Relaxed surfaces of TiPt5Cu4 (Cmmm)

Miller indices refer to the conventional cell with roughly a = 3.9 Å, b = 18.3 Å, c = 3.9 Å. A slab's termination, or an adsorbate's site, needn't be the most stable one. Unless it was free, the lattice is the bulk crystal's, which may come from another functional.

A (010) slab (4 Cu, 5 Pt and 1 Ti atoms), relaxed in RPBE:
10
Lattice="3.983 0 0 0 3.9682 0 0 0 22.25" pbc="T T F"
Cu 0 0 7.368
Cu 1.992 1.984 7.452
Pt 1.992 0 9.186
Pt 0 1.984 9.186
Ti 0 0 11.125
Pt 1.992 1.984 11.125
Pt 1.992 0 13.064
Pt 0 1.984 13.064
Cu 1.992 1.984 14.798
Cu 0 0 14.882

A (010) slab with H added as an adsorbate (16 Cu, 1 H, 20 Pt and 4 Ti atoms), relaxed in RPBE with the first 24 atoms held:
41
Lattice="-7.9661 0 0 -3.983 -7.9365 0 0 0 22.25" pbc="T T F"
Cu -7.966 -3.968 6.118
Cu -3.983 -3.968 6.118
Cu -3.983 0 6.118
Cu 0 0 6.118
Cu -9.958 -5.952 6.202
Cu -5.975 -5.952 6.202
Cu -5.975 -1.984 6.202
Cu -1.992 -1.984 6.202
Pt -7.966 -5.952 7.936
Pt -3.983 -5.952 7.936
Pt -5.975 -3.968 7.936
Pt -1.992 -3.968 7.936
Pt -7.966 -1.984 7.936
Pt -3.983 -1.984 7.936
Pt -5.975 0 7.936
Pt -1.992 0 7.936
Pt -9.958 -5.952 9.875
Pt -5.975 -5.952 9.875
Ti -7.966 -3.968 9.875
Ti -3.983 -3.968 9.875
Pt -5.975 -1.984 9.875
Pt -1.992 -1.984 9.875
Ti -3.983 0 9.875
Ti 0 0 9.875
Pt -9.958 -7.933 11.818
Pt -7.965 -5.963 11.807
Pt -3.984 -5.963 11.807
Pt -5.975 -3.968 11.804
Pt -7.965 -1.973 11.807
Pt -3.984 -1.973 11.807
Pt -1.992 -0.003 11.818
Pt -1.992 -3.968 11.87
Cu -5.975 -5.957 13.548
Cu -5.975 -1.98 13.548
Cu -9.958 -6.002 13.57
Cu -7.889 -3.968 13.638
Cu -4.061 -3.968 13.638
Cu -1.992 -1.934 13.57
Cu -3.983 0 13.635
Cu 0 0 13.635
H -1.992 -3.968 13.677

A (010) slab with H added as an adsorbate (16 Cu, 1 H, 20 Pt and 4 Ti atoms), relaxed in RPBE with the first 24 atoms held:
41
Lattice="-7.9661 0 0 -3.983 -7.9365 0 0 0 22.25" pbc="T T F"
Cu -7.966 -3.968 6.118
Cu -3.983 -3.968 6.118
Cu -3.983 0 6.118
Cu 0 0 6.118
Cu -9.958 -5.952 6.202
Cu -5.975 -5.952 6.202
Cu -5.975 -1.984 6.202
Cu -1.992 -1.984 6.202
Pt -7.966 -5.952 7.936
Pt -3.983 -5.952 7.936
Pt -5.975 -3.968 7.936
Pt -1.992 -3.968 7.936
Pt -7.966 -1.984 7.936
Pt -3.983 -1.984 7.936
Pt -5.975 0 7.936
Pt -1.992 0 7.936
Pt -9.958 -5.952 9.875
Pt -5.975 -5.952 9.875
Ti -7.966 -3.968 9.875
Ti -3.983 -3.968 9.875
Pt -5.975 -1.984 9.875
Pt -1.992 -1.984 9.875
Ti -3.983 0 9.875
Ti 0 0 9.875
Pt -5.954 -7.919 11.828
Pt -7.982 -5.964 11.837
Pt -3.985 -5.918 11.79
Pt -9.953 -3.985 11.837
Pt -5.989 -3.959 11.806
Pt -7.956 -1.969 11.831
Pt -3.968 -1.977 11.807
Pt -5.943 -0.001 11.791
Cu -5.996 -5.916 13.545
Cu -5.942 -2.003 13.546
Cu -1.992 -1.991 13.546
Cu -11.917 -7.903 13.636
Cu -10.022 -6.011 13.609
Cu -7.967 -3.955 13.627
Cu -4 -3.94 13.625
Cu -3.947 -0.024 13.632
H -10.956 -7 14.571

A (010) slab with CO added as an adsorbate (1 C, 16 Cu, 1 O, 20 Pt and 4 Ti atoms), relaxed in RPBE with the first 24 atoms held:
42
Lattice="-7.9661 0 0 -3.983 -7.9365 0 0 0 22.25" pbc="T T F"
Cu -7.966 -3.968 6.118
Cu -3.983 -3.968 6.118
Cu -3.983 0 6.118
Cu 0 0 6.118
Cu -9.958 -5.952 6.202
Cu -5.975 -5.952 6.202
Cu -5.975 -1.984 6.202
Cu -1.992 -1.984 6.202
Pt -7.966 -5.952 7.936
Pt -3.983 -5.952 7.936
Pt -5.975 -3.968 7.936
Pt -1.992 -3.968 7.936
Pt -7.966 -1.984 7.936
Pt -3.983 -1.984 7.936
Pt -5.975 0 7.936
Pt -1.992 0 7.936
Pt -9.958 -5.952 9.875
Pt -5.975 -5.952 9.875
Ti -7.966 -3.968 9.875
Ti -3.983 -3.968 9.875
Pt -5.975 -1.984 9.875
Pt -1.992 -1.984 9.875
Ti -3.983 0 9.875
Ti 0 0 9.875
Pt -7.966 -5.952 11.802
Pt -3.983 -5.952 11.802
Pt -5.974 -3.96 11.8
Pt -1.991 -3.949 11.828
Pt -7.988 -1.984 11.827
Pt -3.962 -1.984 11.827
Pt -5.974 -0.008 11.8
Pt -1.992 -0.019 11.828
Cu -9.958 -5.954 13.531
Cu -5.974 -5.951 13.531
Cu -5.974 -1.984 13.53
Cu -11.914 -7.902 13.627
Cu -8 -7.903 13.627
Cu -7.93 -4.003 13.627
Cu -4.018 -4.003 13.627
Cu -1.991 -1.985 13.708
C -1.996 -1.978 15.555
O -2 -1.971 16.708

A (010) slab with CO added as an adsorbate (1 C, 16 Cu, 1 O, 20 Pt and 4 Ti atoms), relaxed in RPBE with the first 24 atoms held:
42
Lattice="-7.9661 0 0 -3.983 -7.9365 0 0 0 22.25" pbc="T T F"
Cu -7.966 -3.968 6.118
Cu -3.983 -3.968 6.118
Cu -3.983 0 6.118
Cu 0 0 6.118
Cu -9.958 -5.952 6.202
Cu -5.975 -5.952 6.202
Cu -5.975 -1.984 6.202
Cu -1.992 -1.984 6.202
Pt -7.966 -5.952 7.936
Pt -3.983 -5.952 7.936
Pt -5.975 -3.968 7.936
Pt -1.992 -3.968 7.936
Pt -7.966 -1.984 7.936
Pt -3.983 -1.984 7.936
Pt -5.975 0 7.936
Pt -1.992 0 7.936
Pt -9.958 -5.952 9.875
Pt -5.975 -5.952 9.875
Ti -7.966 -3.968 9.875
Ti -3.983 -3.968 9.875
Pt -5.975 -1.984 9.875
Pt -1.992 -1.984 9.875
Ti -3.983 0 9.875
Ti 0 0 9.875
Pt -3.983 -5.952 11.702
Pt -9.94 -7.932 11.823
Pt -5.992 -7.932 11.823
Pt -9.94 -3.973 11.823
Pt -5.992 -3.973 11.823
Pt -7.966 -1.953 11.839
Pt -3.983 -2.015 11.839
Pt -7.966 -5.952 11.903
Cu -10.078 -5.952 13.599
Cu -5.854 -5.952 13.599
Cu -7.966 -3.918 13.633
Cu -5.975 -1.984 13.558
Cu -1.992 -1.984 13.558
Cu -3.983 -0.051 13.633
Cu -3.983 -7.839 13.651
Cu -3.983 -4.065 13.651
C -3.983 -5.952 14.707
O -3.983 -5.952 15.908

A (151) slab (16 Cu, 20 Pt and 4 Ti atoms), relaxed in RPBE:
40
Lattice="5.6224 0 0 1.4318 11.5237 0 0 0 21.5324" pbc="T T F"
Cu 2.806 6.513 7.149
Cu 5.643 6.55 7.118
Cu 1.429 8.778 7.231
Cu 4.225 8.79 7.289
Pt 2.803 11.158 7.402
Pt 5.669 11.155 7.399
Pt 5.604 1.952 7.585
Pt 1.411 4.297 7.599
Pt 4.218 4.335 7.616
Ti 2.81 2.019 7.809
Cu 4.241 6.943 9.172
Cu 1.404 6.985 9.195
Pt 2.831 9.26 9.504
Pt 5.641 9.259 9.502
Ti 5.616 0.197 9.625
Pt 2.806 0.149 9.703
Cu 2.8 4.914 9.714
Cu 5.644 4.877 9.749
Pt 4.213 2.574 10.04
Pt 1.396 2.573 10.052
Pt 2.837 7.236 11.48
Pt 5.642 7.235 11.492
Cu 1.432 4.896 11.818
Cu 4.211 4.932 11.784
Pt 1.427 9.66 11.829
Ti 4.239 9.613 11.907
Pt 1.401 0.549 12.029
Pt 4.214 0.551 12.031
Cu 2.829 2.824 12.337
Cu 5.613 2.866 12.36
Ti 1.422 7.791 13.724
Pt 2.822 5.512 13.933
Pt 5.637 5.474 13.916
Pt 4.251 7.857 13.947
Pt 2.861 10.175 14.131
Pt 5.618 10.178 14.133
Cu 5.63 1.019 14.243
Cu 2.803 1.031 14.301
Cu 1.426 3.297 14.383
Cu 4.212 3.26 14.415

A (151) slab with H added as an adsorbate (32 Cu, 1 H, 40 Pt and 8 Ti atoms), relaxed in RPBE with the first 40 atoms held:
81
Lattice="11.2448 0 0 1.4318 11.5237 0 0 0 21.5324" pbc="T T F"
Cu 2.806 6.513 5.899
Cu 5.643 6.55 5.868
Cu 8.428 6.513 5.899
Cu 11.265 6.55 5.868
Cu 1.429 8.778 5.981
Cu 4.225 8.79 6.039
Cu 7.052 8.778 5.981
Cu 9.847 8.79 6.039
Pt 5.669 11.155 6.149
Pt 11.291 11.155 6.149
Pt 2.803 11.158 6.152
Pt 8.426 11.158 6.152
Pt 5.604 1.952 6.335
Pt 11.227 1.952 6.335
Pt 1.411 4.297 6.349
Pt 7.033 4.297 6.349
Pt 4.218 4.335 6.366
Pt 9.841 4.335 6.366
Ti 2.81 2.019 6.559
Ti 8.433 2.019 6.559
Cu 4.241 6.943 7.922
Cu 9.864 6.943 7.922
Cu 1.404 6.985 7.945
Cu 7.026 6.985 7.945
Pt 2.831 9.26 8.254
Pt 5.641 9.259 8.252
Pt 8.454 9.26 8.254
Pt 11.263 9.259 8.252
Ti 5.616 0.197 8.375
Ti 11.238 0.197 8.375
Pt 2.806 0.149 8.453
Pt 8.428 0.149 8.453
Cu 2.8 4.914 8.464
Cu 5.644 4.877 8.499
Cu 8.423 4.914 8.464
Cu 11.266 4.877 8.499
Pt 1.396 2.573 8.802
Pt 4.213 2.574 8.79
Pt 7.018 2.573 8.802
Pt 9.836 2.574 8.79
Pt 2.832 7.222 10.232
Pt 5.64 7.23 10.241
Pt 8.459 7.226 10.229
Pt 11.266 7.221 10.245
Cu 4.2 4.928 10.542
Cu 9.843 4.929 10.538
Cu 1.434 4.905 10.603
Cu 7.054 4.888 10.559
Pt 1.429 9.651 10.576
Pt 7.051 9.651 10.579
Ti 4.241 9.597 10.651
Ti 9.86 9.597 10.653
Pt 1.4 0.548 10.781
Pt 4.215 0.542 10.778
Pt 7.025 0.541 10.776
Pt 9.834 0.542 10.781
Cu 2.833 2.814 11.079
Cu 8.447 2.817 11.08
Cu 5.615 2.858 11.101
Cu 11.23 2.855 11.102
Ti 1.427 7.812 12.466
Ti 7.049 7.777 12.47
Pt 5.637 5.461 12.656
Pt 8.443 5.492 12.672
Pt 11.229 5.451 12.74
Pt 4.254 7.845 12.692
Pt 9.865 7.844 12.693
Pt 2.851 5.488 12.766
Pt 2.862 10.157 12.875
Pt 5.622 10.165 12.878
Pt 8.48 10.161 12.876
Pt 11.238 10.162 12.876
Cu 2.811 1.008 13.049
Cu 5.637 1.002 12.993
Cu 11.246 0.994 12.993
Cu 8.417 1.011 13.051
Cu 1.426 3.221 13.13
Cu 7.044 3.279 13.13
Cu 4.238 3.224 13.161
Cu 9.809 3.222 13.16
H 1.416 5.15 13.767

A (151) slab with H added as an adsorbate (32 Cu, 1 H, 40 Pt and 8 Ti atoms), relaxed in RPBE with the first 40 atoms held:
81
Lattice="11.2448 0 0 1.4318 11.5237 0 0 0 21.5324" pbc="T T F"
Cu 2.806 6.513 5.899
Cu 5.643 6.55 5.868
Cu 8.428 6.513 5.899
Cu 11.265 6.55 5.868
Cu 1.429 8.778 5.981
Cu 4.225 8.79 6.039
Cu 7.052 8.778 5.981
Cu 9.847 8.79 6.039
Pt 5.669 11.155 6.149
Pt 11.291 11.155 6.149
Pt 2.803 11.158 6.152
Pt 8.426 11.158 6.152
Pt 5.604 1.952 6.335
Pt 11.227 1.952 6.335
Pt 1.411 4.297 6.349
Pt 7.033 4.297 6.349
Pt 4.218 4.335 6.366
Pt 9.841 4.335 6.366
Ti 2.81 2.019 6.559
Ti 8.433 2.019 6.559
Cu 4.241 6.943 7.922
Cu 9.864 6.943 7.922
Cu 1.404 6.985 7.945
Cu 7.026 6.985 7.945
Pt 2.831 9.26 8.254
Pt 5.641 9.259 8.252
Pt 8.454 9.26 8.254
Pt 11.263 9.259 8.252
Ti 5.616 0.197 8.375
Ti 11.238 0.197 8.375
Pt 2.806 0.149 8.453
Pt 8.428 0.149 8.453
Cu 2.8 4.914 8.464
Cu 5.644 4.877 8.499
Cu 8.423 4.914 8.464
Cu 11.266 4.877 8.499
Pt 1.396 2.573 8.802
Pt 4.213 2.574 8.79
Pt 7.018 2.573 8.802
Pt 9.836 2.574 8.79
Pt 2.834 7.228 10.227
Pt 5.642 7.229 10.239
Pt 8.457 7.238 10.229
Pt 11.265 7.24 10.241
Cu 4.21 4.927 10.532
Cu 9.834 4.932 10.531
Cu 1.428 4.892 10.564
Cu 7.058 4.891 10.564
Pt 1.447 9.652 10.593
Pt 7.033 9.652 10.592
Ti 4.241 9.614 10.66
Ti 9.861 9.609 10.65
Pt 1.399 0.542 10.771
Pt 4.217 0.543 10.775
Pt 7.026 0.547 10.778
Pt 9.834 0.544 10.78
Cu 2.828 2.817 11.087
Cu 8.454 2.819 11.087
Cu 5.613 2.862 11.107
Cu 11.233 2.861 11.106
Ti 1.412 7.764 12.468
Ti 7.06 7.764 12.467
Pt 2.818 5.491 12.681
Pt 5.64 5.457 12.663
Pt 8.447 5.498 12.683
Pt 11.255 5.467 12.666
Pt 4.243 7.829 12.662
Pt 9.866 7.849 12.695
Pt 2.845 10.169 12.924
Pt 5.639 10.166 12.927
Pt 8.486 10.171 12.874
Pt 11.238 10.168 12.877
Cu 2.801 1.048 13.04
Cu 5.639 1.019 12.99
Cu 11.246 1.018 12.99
Cu 8.428 1.019 13.053
Cu 1.42 3.287 13.13
Cu 7.053 3.283 13.132
Cu 4.213 3.249 13.163
Cu 9.836 3.247 13.166
H 4.238 10.26 14.031

A (151) slab with CO added as an adsorbate (1 C, 32 Cu, 1 O, 40 Pt and 8 Ti atoms), relaxed in RPBE with the first 40 atoms held:
82
Lattice="11.2448 0 0 1.4318 11.5237 0 0 0 21.5324" pbc="T T F"
Cu 2.806 6.513 5.899
Cu 5.643 6.55 5.868
Cu 8.428 6.513 5.899
Cu 11.265 6.55 5.868
Cu 1.429 8.778 5.981
Cu 4.225 8.79 6.039
Cu 7.052 8.778 5.981
Cu 9.847 8.79 6.039
Pt 5.669 11.155 6.149
Pt 11.291 11.155 6.149
Pt 2.803 11.158 6.152
Pt 8.426 11.158 6.152
Pt 5.604 1.952 6.335
Pt 11.227 1.952 6.335
Pt 1.411 4.297 6.349
Pt 7.033 4.297 6.349
Pt 4.218 4.335 6.366
Pt 9.841 4.335 6.366
Ti 2.81 2.019 6.559
Ti 8.433 2.019 6.559
Cu 4.241 6.943 7.922
Cu 9.864 6.943 7.922
Cu 1.404 6.985 7.945
Cu 7.026 6.985 7.945
Pt 2.831 9.26 8.254
Pt 5.641 9.259 8.252
Pt 8.454 9.26 8.254
Pt 11.263 9.259 8.252
Ti 5.616 0.197 8.375
Ti 11.238 0.197 8.375
Pt 2.806 0.149 8.453
Pt 8.428 0.149 8.453
Cu 2.8 4.914 8.464
Cu 5.644 4.877 8.499
Cu 8.423 4.914 8.464
Cu 11.266 4.877 8.499
Pt 1.396 2.573 8.802
Pt 4.213 2.574 8.79
Pt 7.018 2.573 8.802
Pt 9.836 2.574 8.79
Pt 8.453 7.235 10.224
Pt 11.268 7.238 10.235
Pt 2.844 7.244 10.253
Pt 5.633 7.246 10.26
Cu 4.214 4.934 10.53
Cu 9.833 4.932 10.525
Cu 1.43 4.894 10.559
Cu 7.056 4.896 10.561
Ti 4.241 9.637 10.618
Ti 9.863 9.616 10.646
Pt 1.444 9.651 10.593
Pt 7.035 9.653 10.591
Pt 1.399 0.541 10.78
Pt 4.216 0.544 10.785
Pt 7.027 0.546 10.778
Pt 9.832 0.545 10.781
Cu 2.829 2.825 11.08
Cu 8.453 2.821 11.09
Cu 5.617 2.867 11.104
Cu 11.233 2.865 11.109
Ti 1.369 7.744 12.456
Ti 7.108 7.744 12.453
Pt 2.822 5.498 12.678
Pt 5.643 5.472 12.666
Pt 8.453 5.48 12.679
Pt 11.255 5.455 12.662
Pt 9.865 7.841 12.689
Pt 4.245 7.832 12.754
Pt 2.844 10.2 12.932
Pt 5.639 10.205 12.934
Pt 8.488 10.162 12.878
Pt 11.234 10.163 12.881
Cu 5.642 1.026 12.991
Cu 11.246 1.021 12.992
Cu 2.803 1.062 13.033
Cu 8.423 1.017 13.054
Cu 1.43 3.29 13.13
Cu 7.046 3.283 13.134
Cu 9.834 3.234 13.175
Cu 4.218 3.258 13.159
C 4.245 9.298 14.276
O 4.245 9.234 15.469

A (151) slab with CO added as an adsorbate (1 C, 32 Cu, 1 O, 40 Pt and 8 Ti atoms), relaxed in RPBE with the first 40 atoms held:
82
Lattice="11.2448 0 0 1.4318 11.5237 0 0 0 21.5324" pbc="T T F"
Cu 2.806 6.513 5.899
Cu 5.643 6.55 5.868
Cu 8.428 6.513 5.899
Cu 11.265 6.55 5.868
Cu 1.429 8.778 5.981
Cu 4.225 8.79 6.039
Cu 7.052 8.778 5.981
Cu 9.847 8.79 6.039
Pt 5.669 11.155 6.149
Pt 11.291 11.155 6.149
Pt 2.803 11.158 6.152
Pt 8.426 11.158 6.152
Pt 5.604 1.952 6.335
Pt 11.227 1.952 6.335
Pt 1.411 4.297 6.349
Pt 7.033 4.297 6.349
Pt 4.218 4.335 6.366
Pt 9.841 4.335 6.366
Ti 2.81 2.019 6.559
Ti 8.433 2.019 6.559
Cu 4.241 6.943 7.922
Cu 9.864 6.943 7.922
Cu 1.404 6.985 7.945
Cu 7.026 6.985 7.945
Pt 2.831 9.26 8.254
Pt 5.641 9.259 8.252
Pt 8.454 9.26 8.254
Pt 11.263 9.259 8.252
Ti 5.616 0.197 8.375
Ti 11.238 0.197 8.375
Pt 2.806 0.149 8.453
Pt 8.428 0.149 8.453
Cu 2.8 4.914 8.464
Cu 5.644 4.877 8.499
Cu 8.423 4.914 8.464
Cu 11.266 4.877 8.499
Pt 1.396 2.573 8.802
Pt 4.213 2.574 8.79
Pt 7.018 2.573 8.802
Pt 9.836 2.574 8.79
Pt 2.831 7.22 10.228
Pt 5.645 7.222 10.238
Pt 8.456 7.24 10.229
Pt 11.264 7.244 10.24
Cu 4.212 4.923 10.531
Cu 9.833 4.928 10.528
Cu 1.425 4.887 10.562
Cu 7.061 4.883 10.562
Pt 1.467 9.64 10.61
Ti 4.24 9.607 10.621
Pt 7.013 9.64 10.608
Ti 9.861 9.61 10.646
Pt 1.399 0.531 10.776
Pt 4.216 0.534 10.78
Pt 7.025 0.535 10.778
Pt 9.835 0.533 10.78
Cu 2.827 2.817 11.081
Cu 8.454 2.809 11.088
Cu 5.616 2.855 11.106
Cu 11.232 2.854 11.106
Ti 1.396 7.743 12.467
Ti 7.078 7.744 12.466
Pt 4.247 7.82 12.628
Pt 2.817 5.485 12.678
Pt 5.644 5.451 12.661
Pt 8.45 5.485 12.68
Pt 11.253 5.458 12.664
Pt 9.866 7.842 12.69
Pt 8.486 10.16 12.882
Pt 11.235 10.163 12.885
Cu 5.646 1.022 12.994
Cu 11.238 1.02 12.993
Cu 2.802 1.079 13.018
Pt 2.838 10.179 12.978
Pt 5.643 10.181 12.981
Cu 8.426 1.011 13.054
Cu 1.418 3.289 13.13
Cu 7.053 3.277 13.134
Cu 9.833 3.238 13.17
Cu 4.219 3.252 13.162
C 4.235 10.094 14.464
O 4.24 10.056 15.647

A (151) slab with CO added as an adsorbate (1 C, 32 Cu, 1 O, 40 Pt and 8 Ti atoms), relaxed in RPBE with the first 40 atoms held:
82
Lattice="11.2448 0 0 1.4318 11.5237 0 0 0 21.5324" pbc="T T F"
Cu 2.806 6.513 5.899
Cu 5.643 6.55 5.868
Cu 8.428 6.513 5.899
Cu 11.265 6.55 5.868
Cu 1.429 8.778 5.981
Cu 4.225 8.79 6.039
Cu 7.052 8.778 5.981
Cu 9.847 8.79 6.039
Pt 5.669 11.155 6.149
Pt 11.291 11.155 6.149
Pt 2.803 11.158 6.152
Pt 8.426 11.158 6.152
Pt 5.604 1.952 6.335
Pt 11.227 1.952 6.335
Pt 1.411 4.297 6.349
Pt 7.033 4.297 6.349
Pt 4.218 4.335 6.366
Pt 9.841 4.335 6.366
Ti 2.81 2.019 6.559
Ti 8.433 2.019 6.559
Cu 4.241 6.943 7.922
Cu 9.864 6.943 7.922
Cu 1.404 6.985 7.945
Cu 7.026 6.985 7.945
Pt 2.831 9.26 8.254
Pt 5.641 9.259 8.252
Pt 8.454 9.26 8.254
Pt 11.263 9.259 8.252
Ti 5.616 0.197 8.375
Ti 11.238 0.197 8.375
Pt 2.806 0.149 8.453
Pt 8.428 0.149 8.453
Cu 2.8 4.914 8.464
Cu 5.644 4.877 8.499
Cu 8.423 4.914 8.464
Cu 11.266 4.877 8.499
Pt 1.396 2.573 8.802
Pt 4.213 2.574 8.79
Pt 7.018 2.573 8.802
Pt 9.836 2.574 8.79
Pt 2.829 7.213 10.221
Pt 5.646 7.213 10.23
Pt 11.263 7.232 10.239
Pt 8.454 7.261 10.237
Cu 4.22 4.919 10.535
Cu 9.831 4.936 10.528
Cu 1.436 4.881 10.566
Cu 7.06 4.885 10.569
Ti 4.222 9.608 10.593
Pt 6.965 9.635 10.649
Ti 9.863 9.615 10.645
Pt 1.426 9.658 10.574
Pt 4.194 0.503 10.813
Pt 7.01 0.534 10.773
Pt 1.389 0.566 10.769
Pt 9.827 0.551 10.777
Cu 2.847 2.81 11.08
Cu 5.611 2.845 11.104
Cu 8.452 2.817 11.085
Cu 11.227 2.87 11.107
Ti 1.431 7.779 12.461
Ti 7.1 7.752 12.477
Pt 4.255 7.869 12.618
Pt 2.832 5.512 12.676
Pt 5.654 5.488 12.665
Pt 8.465 5.507 12.682
Pt 11.271 5.471 12.66
Pt 9.896 7.854 12.695
Pt 2.883 10.192 12.829
Pt 8.551 10.184 12.868
Pt 11.272 10.178 12.872
Cu 11.254 1.031 12.987
Cu 2.788 1.058 13.038
Cu 5.681 1.057 13.002
Cu 8.441 1.037 13.052
Cu 1.437 3.301 13.118
Cu 7.059 3.306 13.124
Pt 5.753 10.234 13.116
Cu 4.225 3.272 13.156
Cu 9.843 3.257 13.167
C 5.586 10.115 14.971
O 5.492 10.022 16.122
